Relaxed crystal structures

ScNiAg3Bi3 (I4/mmm), relaxed in r2SCAN+rVV10:
{"group": "I4/mmm", "cell": {"a": 4.244, "c": 40.728}, "sites": [["Sc", "4e", 0, 0, 0.0422], ["Ni", "4c", 0, 0.5, 0], ["Ag", "4e", 0, 0, 0.2902], ["Ag", "8g", 0, 0.5, 0.162], ["Bi", "4e", 0, 0, 0.1143], ["Bi", "4e", 0, 0, 0.2176], ["Bi", "4e", 0, 0, 0.4557]]}

ScNiAg3Bi3 (P3m1), relaxed in r2SCAN+rVV10:
{"group": "P3m1", "cell": {"a": 4.503, "c": 20.486}, "sites": [["Bi", "1a", 0, 0, 0], ["Ni", "1b", "1/3", "2/3", 0.0359], ["Sc", "1c", "2/3", "1/3", 0.0807], ["Bi", "1b", "1/3", "2/3", 0.1668], ["Ni", "1c", "2/3", "1/3", 0.2069], ["Sc", "1a", 0, 0, 0.2564], ["Bi", "1c", "2/3", "1/3", 0.3357], ["Bi", "1a", 0, 0, 0.4419], ["Bi", "1b", "1/3", "2/3", 0.5262], ["Bi", "1c", "2/3", "1/3", 0.6373], ["Ag", "1a", 0, 0, 0.6992], ["Ag", "1b", "1/3", "2/3", 0.7427], ["Ag", "1c", "2/3", "1/3", 0.7888], ["Ag", "1a", 0, 0, 0.8395], ["Ag", "1b", "1/3", "2/3", 0.8812], ["Ag", "1c", "2/3", "1/3", 0.926]]}

ScNiAg3Bi3 (P3m1), relaxed in r2SCAN+rVV10:
{"group": "P3m1", "cell": {"a": 4.481, "c": 104.251}, "sites": [["Bi", "1a", 0, 0, 0.0003], ["Ni", "1b", "1/3", "2/3", 0.0081], ["Sc", "1c", "2/3", "1/3", 0.0164], ["Bi", "1b", "1/3", "2/3", 0.0335], ["Ni", "1c", "2/3", "1/3", 0.0417], ["Sc", "1a", 0, 0, 0.05], ["Bi", "1c", "2/3", "1/3", 0.0672], ["Ni", "1a", 0, 0, 0.0753], ["Sc", "1b", "1/3", "2/3", 0.0838], ["Bi", "1a", 0, 0, 0.1009], ["Ni", "1b", "1/3", "2/3", 0.109], ["Sc", "1c", "2/3", "1/3", 0.1175], ["Bi", "1b", "1/3", "2/3", 0.1346], ["Ni", "1c", "2/3", "1/3", 0.1427], ["Sc", "1a", 0, 0, 0.1512], ["Bi", "1c", "2/3", "1/3", 0.1683], ["Ni", "1a", 0, 0, 0.1764], ["Sc", "1b", "1/3", "2/3", 0.1849], ["Bi", "1a", 0, 0, 0.202], ["Ni", "1b", "1/3", "2/3", 0.2101], ["Sc", "1c", "2/3", "1/3", 0.2186], ["Bi", "1b", "1/3", "2/3", 0.2357], ["Ni", "1c", "2/3", "1/3", 0.2437], ["Sc", "1a", 0, 0, 0.2523], ["Bi", "1c", "2/3", "1/3", 0.2693], ["Ni", "1a", 0, 0, 0.2774], ["Sc", "1b", "1/3", "2/3", 0.286], ["Bi", "1a", 0, 0, 0.3031], ["Ni", "1b", "1/3", "2/3", 0.3112], ["Sc", "1c", "2/3", "1/3", 0.3205], ["Bi", "1b", "1/3", "2/3", 0.3365], ["Bi", "1c", "2/3", "1/3", 0.3579], ["Bi", "1a", 0, 0, 0.3743], ["Bi", "1b", "1/3", "2/3", 0.3968], ["Bi", "1c", "2/3", "1/3", 0.4128], ["Bi", "1a", 0, 0, 0.4358], ["Bi", "1b", "1/3", "2/3", 0.4516], ["Bi", "1c", "2/3", "1/3", 0.4748], ["Bi", "1a", 0, 0, 0.4905], ["Bi", "1b", "1/3", "2/3", 0.5137], ["Bi", "1c", "2/3", "1/3", 0.5294], ["Bi", "1a", 0, 0, 0.5527], ["Bi", "1b", "1/3", "2/3", 0.5683], ["Bi", "1c", "2/3", "1/3", 0.5916], ["Bi", "1a", 0, 0, 0.6073], ["Bi", "1b", "1/3", "2/3", 0.6306], ["Bi", "1c", "2/3", "1/3", 0.6464], ["Bi", "1a", 0, 0, 0.6696], ["Bi", "1b", "1/3", "2/3", 0.6856], ["Bi", "1c", "2/3", "1/3", 0.7089], ["Ag", "1a", 0, 0, 0.7203], ["Ag", "1b", "1/3", "2/3", 0.7291], ["Ag", "1c", "2/3", "1/3", 0.7386], ["Ag", "1a", 0, 0, 0.7478], ["Ag", "1b", "1/3", "2/3", 0.7567], ["Ag", "1c", "2/3", "1/3", 0.766], ["Ag", "1a", 0, 0, 0.7752], ["Ag", "1b", "1/3", "2/3", 0.7843], ["Ag", "1c", "2/3", "1/3", 0.7935], ["Ag", "1a", 0, 0, 0.8027], ["Ag", "1b", "1/3", "2/3", 0.8119], ["Ag", "1c", "2/3", "1/3", 0.821], ["Ag", "1a", 0, 0, 0.8302], ["Ag", "1b", "1/3", "2/3", 0.8394], ["Ag", "1c", "2/3", "1/3", 0.8485], ["Ag", "1a", 0, 0, 0.8577], ["Ag", "1b", "1/3", "2/3", 0.8668], ["Ag", "1c", "2/3", "1/3", 0.876], ["Ag", "1a", 0, 0, 0.8852], ["Ag", "1b", "1/3", "2/3", 0.8944], ["Ag", "1c", "2/3", "1/3", 0.9036], ["Ag", "1a", 0, 0, 0.9126], ["Ag", "1b", "1/3", "2/3", 0.9219], ["Ag", "1c", "2/3", "1/3", 0.9311], ["Ag", "1a", 0, 0, 0.9403], ["Ag", "1b", "1/3", "2/3", 0.9493], ["Ag", "1c", "2/3", "1/3", 0.9585], ["Ag", "1a", 0, 0, 0.9681], ["Ag", "1b", "1/3", "2/3", 0.9766], ["Ag", "1c", "2/3", "1/3", 0.9857]]}

ScNiAg3Bi3 (Amm2), relaxed in r2SCAN+rVV10:
{"group": "Amm2", "cell": {"a": 4.415, "b": 4.432, "c": 183.45}, "sites": [["Sc", "2a", 0, 0, 0], ["Sc", "2a", 0, 0, 0.0335], ["Sc", "2a", 0, 0, 0.067], ["Sc", "2a", 0, 0, 0.1005], ["Sc", "2a", 0, 0, 0.1339], ["Sc", "2b", 0.5, 0, 0.4832], ["Sc", "2b", 0.5, 0, 0.5167], ["Sc", "2b", 0.5, 0, 0.5502], ["Sc", "2b", 0.5, 0, 0.5837], ["Sc", "2b", 0.5, 0, 0.6173], ["Ni", "2a", 0, 0, 0.5084], ["Ni", "2a", 0, 0, 0.5419], ["Ni", "2a", 0, 0, 0.5754], ["Ni", "2a", 0, 0, 0.6088], ["Ni", "2a", 0, 0, 0.6425], ["Ni", "2b", 0.5, 0, 0.0251], ["Ni", "2b", 0.5, 0, 0.0586], ["Ni", "2b", 0.5, 0, 0.0921], ["Ni", "2b", 0.5, 0, 0.1256], ["Ni", "2b", 0.5, 0, 0.9917], ["Ag", "2a", 0, 0, 0.3368], ["Ag", "2a", 0, 0, 0.356], ["Ag", "2a", 0, 0, 0.3752], ["Ag", "2a", 0, 0, 0.3944], ["Ag", "2a", 0, 0, 0.4136], ["Ag", "2a", 0, 0, 0.4327], ["Ag", "2a", 0, 0, 0.4519], ["Ag", "2a", 0, 0, 0.4714], ["Ag", "2a", 0, 0, 0.8465], ["Ag", "2a", 0, 0, 0.8656], ["Ag", "2a", 0, 0, 0.8848], ["Ag", "2a", 0, 0, 0.904], ["Ag", "2a", 0, 0, 0.9232], ["Ag", "2a", 0, 0, 0.9423], ["Ag", "2a", 0, 0, 0.9613], ["Ag", "2b", 0.5, 0, 0.3464], ["Ag", "2b", 0.5, 0, 0.3656], ["Ag", "2b", 0.5, 0, 0.3848], ["Ag", "2b", 0.5, 0, 0.4039], ["Ag", "2b", 0.5, 0, 0.4231], ["Ag", "2b", 0.5, 0, 0.4423], ["Ag", "2b", 0.5, 0, 0.4616], ["Ag", "2b", 0.5, 0, 0.8368], ["Ag", "2b", 0.5, 0, 0.856], ["Ag", "2b", 0.5, 0, 0.8752], ["Ag", "2b", 0.5, 0, 0.8944], ["Ag", "2b", 0.5, 0, 0.9136], ["Ag", "2b", 0.5, 0, 0.9327], ["Ag", "2b", 0.5, 0, 0.9519], ["Ag", "2b", 0.5, 0, 0.9708], ["Bi", "2a", 0, 0, 0.0167], ["Bi", "2a", 0, 0, 0.0502], ["Bi", "2a", 0, 0, 0.0837], ["Bi", "2a", 0, 0, 0.1172], ["Bi", "2a", 0, 0, 0.1508], ["Bi", "2a", 0, 0, 0.6684], ["Bi", "2a", 0, 0, 0.6909], ["Bi", "2a", 0, 0, 0.7073], ["Bi", "2a", 0, 0, 0.729], ["Bi", "2a", 0, 0, 0.7453], ["Bi", "2a", 0, 0, 0.7671], ["Bi", "2a", 0, 0, 0.7834], ["Bi", "2a", 0, 0, 0.8048], ["Bi", "2a", 0, 0, 0.8213], ["Bi", "2a", 0, 0, 0.983], ["Bi", "2b", 0.5, 0, 0.1725], ["Bi", "2b", 0.5, 0, 0.1887], ["Bi", "2b", 0.5, 0, 0.21], ["Bi", "2b", 0.5, 0, 0.2263], ["Bi", "2b", 0.5, 0, 0.2481], ["Bi", "2b", 0.5, 0, 0.2644], ["Bi", "2b", 0.5, 0, 0.2859], ["Bi", "2b", 0.5, 0, 0.3023], ["Bi", "2b", 0.5, 0, 0.3252], ["Bi", "2b", 0.5, 0, 0.5], ["Bi", "2b", 0.5, 0, 0.5335], ["Bi", "2b", 0.5, 0, 0.567], ["Bi", "2b", 0.5, 0, 0.6005], ["Bi", "2b", 0.5, 0, 0.6341], ["Bi", "2b", 0.5, 0, 0.6536]]}

ScNiAg3Bi3 (P3m1), no spin, relaxed in r2SCAN+rVV10:
{"group": "P3m1", "cell": {"a": 4.519, "c": 20.407}, "sites": [["Bi", "1a", 0, 0, 0], ["Sc", "1c", "2/3", "1/3", 0.0792], ["Ni", "1a", 0, 0, 0.132], ["Bi", "1b", "1/3", "2/3", 0.1704], ["Ni", "1c", "2/3", "1/3", 0.2087], ["Sc", "1a", 0, 0, 0.2666], ["Bi", "1c", "2/3", "1/3", 0.3387], ["Bi", "1a", 0, 0, 0.446], ["Bi", "1b", "1/3", "2/3", 0.5301], ["Bi", "1c", "2/3", "1/3", 0.6403], ["Ag", "1a", 0, 0, 0.7015], ["Ag", "1b", "1/3", "2/3", 0.7444], ["Ag", "1c", "2/3", "1/3", 0.7934], ["Ag", "1a", 0, 0, 0.8415], ["Ag", "1b", "1/3", "2/3", 0.8823], ["Ag", "1c", "2/3", "1/3", 0.9333]]}

ScNiAg3Bi3 (P3m1), no spin, relaxed in r2SCAN+rVV10:
{"group": "P3m1", "cell": {"a": 4.475, "c": 21.053}, "sites": [["Bi", "1a", 0, 0, 0], ["Sc", "1c", "2/3", "1/3", 0.0833], ["Ni", "1a", 0, 0, 0.1256], ["Bi", "1b", "1/3", "2/3", 0.1664], ["Sc", "1a", 0, 0, 0.2534], ["Ni", "1b", "1/3", "2/3", 0.2912], ["Bi", "1c", "2/3", "1/3", 0.331], ["Bi", "1a", 0, 0, 0.4556], ["Bi", "1b", "1/3", "2/3", 0.5355], ["Bi", "1c", "2/3", "1/3", 0.6511], ["Ag", "1a", 0, 0, 0.7086], ["Ag", "1b", "1/3", "2/3", 0.7517], ["Ag", "1c", "2/3", "1/3", 0.7996], ["Ag", "1a", 0, 0, 0.8459], ["Ag", "1b", "1/3", "2/3", 0.8862], ["Ag", "1c", "2/3", "1/3", 0.9376]]}

ScNiAg3Bi3 (P3m1), relaxed in r2SCAN+rVV10:
{"group": "P3m1", "cell": {"a": 4.412, "c": 11.788}, "sites": [["Bi", "1a", 0, 0, 0], ["Ni", "1b", "1/3", "2/3", 0.071], ["Sc", "1c", "2/3", "1/3", 0.1435], ["Bi", "1b", "1/3", "2/3", 0.2918], ["Ag", "1c", "2/3", "1/3", 0.4105], ["Ag", "1b", "1/3", "2/3", 0.5376], ["Bi", "1c", "2/3", "1/3", 0.6562], ["Ag", "1a", 0, 0, 0.7638]]}

ScNiAg3Bi3 (Pmm2), relaxed in r2SCAN+rVV10:
{"group": "Pmm2", "cell": {"a": 4.387, "b": 4.395, "c": 92.003}, "sites": [["Sc", "1a", 0, 0, 0], ["Bi", "1d", 0.5, 0.5, -0.0008], ["Ni", "1c", 0.5, 0, 0.0168], ["Bi", "1a", 0, 0, 0.0335], ["Sc", "1d", 0.5, 0.5, 0.0331], ["Ni", "1b", 0, 0.5, 0.0503], ["Sc", "1a", 0, 0, 0.0669], ["Bi", "1d", 0.5, 0.5, 0.0669], ["Ni", "1c", 0.5, 0, 0.0838], ["Bi", "1a", 0, 0, 0.1005], ["Sc", "1d", 0.5, 0.5, 0.1004], ["Ni", "1b", 0, 0.5, 0.1173], ["Sc", "1a", 0, 0, 0.134], ["Bi", "1d", 0.5, 0.5, 0.134], ["Ni", "1c", 0.5, 0, 0.1508], ["Bi", "1a", 0, 0, 0.1676], ["Sc", "1d", 0.5, 0.5, 0.1675], ["Ni", "1b", 0, 0.5, 0.1843], ["Sc", "1a", 0, 0, 0.2011], ["Bi", "1d", 0.5, 0.5, 0.2011], ["Ni", "1c", 0.5, 0, 0.2178], ["Bi", "1a", 0, 0, 0.2346], ["Sc", "1d", 0.5, 0.5, 0.2346], ["Ni", "1b", 0, 0.5, 0.2514], ["Sc", "1a", 0, 0, 0.2682], ["Bi", "1d", 0.5, 0.5, 0.2681], ["Ni", "1c", 0.5, 0, 0.2849], ["Bi", "1a", 0, 0, 0.3021], ["Sc", "1d", 0.5, 0.5, 0.3015], ["Ni", "1b", 0, 0.5, 0.318], ["Bi", "1d", 0.5, 0.5, 0.3347], ["Ag", "1a", 0, 0, 0.3365], ["Ag", "1c", 0.5, 0, 0.3574], ["Ag", "1b", 0, 0.5, 0.3576], ["Ag", "1a", 0, 0, 0.377], ["Ag", "1d", 0.5, 0.5, 0.3772], ["Ag", "1c", 0.5, 0, 0.3964], ["Ag", "1b", 0, 0.5, 0.3964], ["Ag", "1a", 0, 0, 0.4158], ["Ag", "1d", 0.5, 0.5, 0.4158], ["Ag", "1c", 0.5, 0, 0.4352], ["Ag", "1b", 0, 0.5, 0.4352], ["Ag", "1a", 0, 0, 0.4546], ["Ag", "1d", 0.5, 0.5, 0.4546], ["Ag", "1c", 0.5, 0, 0.474], ["Ag", "1b", 0, 0.5, 0.474], ["Ag", "1a", 0, 0, 0.4934], ["Ag", "1d", 0.5, 0.5, 0.4934], ["Ag", "1c", 0.5, 0, 0.5128], ["Ag", "1b", 0, 0.5, 0.5129], ["Ag", "1a", 0, 0, 0.5322], ["Ag", "1d", 0.5, 0.5, 0.5322], ["Ag", "1c", 0.5, 0, 0.5516], ["Ag", "1b", 0, 0.5, 0.5516], ["Ag", "1a", 0, 0, 0.571], ["Ag", "1d", 0.5, 0.5, 0.571], ["Ag", "1c", 0.5, 0, 0.5903], ["Ag", "1b", 0, 0.5, 0.5904], ["Ag", "1a", 0, 0, 0.6099], ["Ag", "1d", 0.5, 0.5, 0.6098], ["Ag", "1c", 0.5, 0, 0.6299], ["Bi", "1b", 0, 0.5, 0.6327], ["Bi", "1a", 0, 0, 0.671], ["Bi", "1d", 0.5, 0.5, 0.6624], ["Bi", "1a", 0, 0, 0.7049], ["Bi", "1d", 0.5, 0.5, 0.6972], ["Bi", "1c", 0.5, 0, 0.7444], ["Bi", "1b", 0, 0.5, 0.7367], ["Bi", "1c", 0.5, 0, 0.7782], ["Bi", "1b", 0, 0.5, 0.7706], ["Bi", "1a", 0, 0, 0.8178], ["Bi", "1d", 0.5, 0.5, 0.8101], ["Bi", "1a", 0, 0, 0.8516], ["Bi", "1d", 0.5, 0.5, 0.8439], ["Bi", "1c", 0.5, 0, 0.8911], ["Bi", "1b", 0, 0.5, 0.8836], ["Bi", "1c", 0.5, 0, 0.9261], ["Bi", "1b", 0, 0.5, 0.9174], ["Bi", "1a", 0, 0, 0.9664], ["Bi", "1d", 0.5, 0.5, 0.9554]]}

ScNiAg3Bi3 (Pmm2), no spin, relaxed in r2SCAN+rVV10:
{"group": "Pmm2", "cell": {"a": 4.353, "b": 4.346, "c": 38.131}, "sites": [["Sc", "1a", 0, 0, 0], ["Bi", "1d", 0.5, 0.5, -0.0011], ["Ni", "1c", 0.5, 0, 0.0412], ["Bi", "1a", 0, 0, 0.0817], ["Sc", "1d", 0.5, 0.5, 0.0808], ["Ni", "1b", 0, 0.5, 0.1223], ["Sc", "1a", 0, 0, 0.1629], ["Bi", "1d", 0.5, 0.5, 0.1627], ["Ni", "1c", 0.5, 0, 0.2037], ["Bi", "1a", 0, 0, 0.245], ["Sc", "1d", 0.5, 0.5, 0.2438], ["Ni", "1b", 0, 0.5, 0.284], ["Bi", "1d", 0.5, 0.5, 0.3246], ["Ag", "1a", 0, 0, 0.3288], ["Ag", "1c", 0.5, 0, 0.3803], ["Ag", "1b", 0, 0.5, 0.3806], ["Ag", "1a", 0, 0, 0.4284], ["Ag", "1d", 0.5, 0.5, 0.4288], ["Ag", "1c", 0.5, 0, 0.4764], ["Ag", "1b", 0, 0.5, 0.4763], ["Ag", "1a", 0, 0, 0.5241], ["Ag", "1d", 0.5, 0.5, 0.524], ["Ag", "1c", 0.5, 0, 0.5721], ["Ag", "1b", 0, 0.5, 0.5723], ["Ag", "1d", 0.5, 0.5, 0.6216], ["Bi", "1a", 0, 0, 0.6277], ["Bi", "1d", 0.5, 0.5, 0.6969], ["Bi", "1a", 0, 0, 0.7205], ["Bi", "1a", 0, 0, 0.8002], ["Bi", "1d", 0.5, 0.5, 0.8182], ["Bi", "1d", 0.5, 0.5, 0.8974], ["Bi", "1a", 0, 0, 0.9186]]}

ScNiAg3Bi3 (Pmmn), relaxed in r2SCAN+rVV10:
{"group": "Pmmn", "origin": 2, "cell": {"a": 4.356, "b": 4.38, "c": 36.774}, "sites": [["Sc", "2a", 0.25, 0.25, 0.0413], ["Sc", "2a", 0.25, 0.25, 0.8756], ["Ni", "2b", 0.25, 0.75, 0.0831], ["Ni", "2b", 0.25, 0.75, 0.834], ["Ag", "2a", 0.25, 0.25, 0.2131], ["Ag", "2a", 0.25, 0.25, 0.315], ["Ag", "2a", 0.25, 0.25, 0.6844], ["Ag", "2b", 0.25, 0.75, 0.265], ["Ag", "2b", 0.25, 0.75, 0.6352], ["Ag", "2b", 0.25, 0.75, 0.734], ["Bi", "2a", 0.25, 0.25, 0.1263], ["Bi", "2a", 0.25, 0.25, 0.7923], ["Bi", "2a", 0.25, 0.25, 0.9593], ["Bi", "2b", 0.25, 0.75, 0.3739], ["Bi", "2b", 0.25, 0.75, 0.4646], ["Bi", "2b", 0.25, 0.75, 0.5557]]}
